Relaxed surfaces of Hf2ZnN (P63/mmc)

Miller indices refer to the conventional cell with roughly a = 3.2 Å, c = 13.9 Å. A slab's termination, or an adsorbate's site, needn't be the most stable one. Unless it was free, the lattice is the bulk crystal's, which may come from another functional.

A (10-10) slab with N added as an adsorbate (24 Hf, 13 N and 12 Zn atoms), relaxed in RPBE with the first 32 atoms held:
49
Lattice="6.5183 0 0 0 14.0727 0 0 0 24.4084" pbc="T T F"
Hf 0 8.244 7.373
Hf 3.259 8.244 7.373
Hf 0 12.865 7.373
Hf 3.259 12.865 7.373
Zn 1.63 10.555 7.61
Zn 4.889 10.555 7.61
N 1.63 0.149 8.038
N 4.889 0.149 8.038
N 1.63 6.887 8.038
N 4.889 6.887 8.038
Hf 0 1.249 9.128
Hf 3.259 1.249 9.128
Hf 0 5.788 9.128
Hf 3.259 5.788 9.128
Zn 0 10.555 9.698
Zn 3.259 10.555 9.698
Zn 1.63 3.518 10.021
Zn 4.889 3.518 10.021
Hf 1.63 8.262 9.972
Hf 4.889 8.262 9.972
Hf 1.63 12.847 9.972
Hf 4.889 12.847 9.972
N 0 0 10.954
N 3.259 0 10.954
N 0 7.036 10.954
N 3.259 7.036 10.954
Hf 1.63 1.225 11.936
Hf 4.889 1.225 11.936
Hf 1.63 5.811 11.936
Hf 4.889 5.811 11.936
Zn 1.63 10.555 11.887
Zn 4.889 10.555 11.887
Zn 0.187 3.509 12.666
Zn 3.072 3.509 12.667
Hf 3.264 8.289 12.774
Hf 6.513 8.289 12.774
Hf 3.273 12.821 12.765
Hf 6.504 12.821 12.765
N 1.63 13.906 13.767
N 1.63 7.171 13.856
N 4.889 7.183 13.88
N 4.889 13.899 13.864
Zn 4.889 3.538 14.496
Hf 0.015 5.864 14.566
Hf 3.245 5.864 14.566
Hf 0.11 1.198 14.661
Hf 3.149 1.198 14.662
Zn 1.631 3.761 15.728
N 1.629 1.798 15.873

A (10-10) slab (24 Hf, 12 N and 12 Zn atoms), relaxed in RPBE with the first 32 atoms held:
48
Lattice="6.5183 0 0 0 14.0727 0 0 0 24.4084" pbc="T T F"
Hf 0 8.244 7.373
Hf 3.259 8.244 7.373
Hf 0 12.865 7.373
Hf 3.259 12.865 7.373
Zn 1.63 10.555 7.61
Zn 4.889 10.555 7.61
N 1.63 0.149 8.038
N 4.889 0.149 8.038
N 1.63 6.887 8.038
N 4.889 6.887 8.038
Hf 0 1.249 9.128
Hf 3.259 1.249 9.128
Hf 0 5.788 9.128
Hf 3.259 5.788 9.128
Zn 0 10.555 9.698
Zn 3.259 10.555 9.698
Zn 1.63 3.518 10.021
Zn 4.889 3.518 10.021
Hf 1.63 8.262 9.972
Hf 4.889 8.262 9.972
Hf 1.63 12.847 9.972
Hf 4.889 12.847 9.972
N 0 0 10.954
N 3.259 0 10.954
N 0 7.036 10.954
N 3.259 7.036 10.954
Hf 1.63 1.225 11.936
Hf 4.889 1.225 11.936
Hf 1.63 5.811 11.936
Hf 4.889 5.811 11.936
Zn 1.63 10.555 11.887
Zn 4.889 10.555 11.887
Zn 0.001 3.518 12.238
Zn 3.257 3.518 12.239
Hf 0.001 8.282 12.781
Hf 3.258 8.282 12.781
Hf 0.001 12.826 12.78
Hf 3.259 12.826 12.781
N 1.63 7.188 13.873
N 4.889 7.184 13.87
N 1.63 13.921 13.872
N 4.889 13.924 13.869
Zn 1.631 3.518 14.337
Zn 4.889 3.518 14.335
Hf 0 1.203 14.539
Hf 3.259 1.203 14.539
Hf 0.001 5.832 14.539
Hf 3.259 5.833 14.539

A (0001) slab with N added as an adsorbate (12 Hf, 7 N and 6 Zn atoms), relaxed in RPBE with the first 15 atoms held:
25
Lattice="0 5.645 0 -4.8888 2.8225 0 0 0 26.8" pbc="T T F"
Zn -1.63 0.941 6.301
Zn -3.259 3.763 6.301
Zn 0 3.763 6.301
Hf -3.259 1.882 8.492
Hf 0 1.882 8.492
Hf -1.63 4.704 8.492
N 0 0 9.768
N -1.63 2.823 9.768
N -3.259 5.645 9.768
Hf -1.63 0.941 11.014
Hf -3.259 3.763 11.014
Hf 0 3.763 11.014
Zn -3.259 1.882 13.286
Zn 0 1.882 13.286
Zn -1.63 4.704 13.286
Hf -1.63 0.941 15.495
Hf -3.259 3.763 15.593
Hf 0 3.763 15.593
N -0.024 0.014 16.829
N -1.629 2.795 16.829
N -3.235 5.659 16.829
Hf -3.16 1.824 18.154
Hf -0.099 1.824 18.153
Hf -1.629 4.819 18.153
N -1.629 0.941 19.231
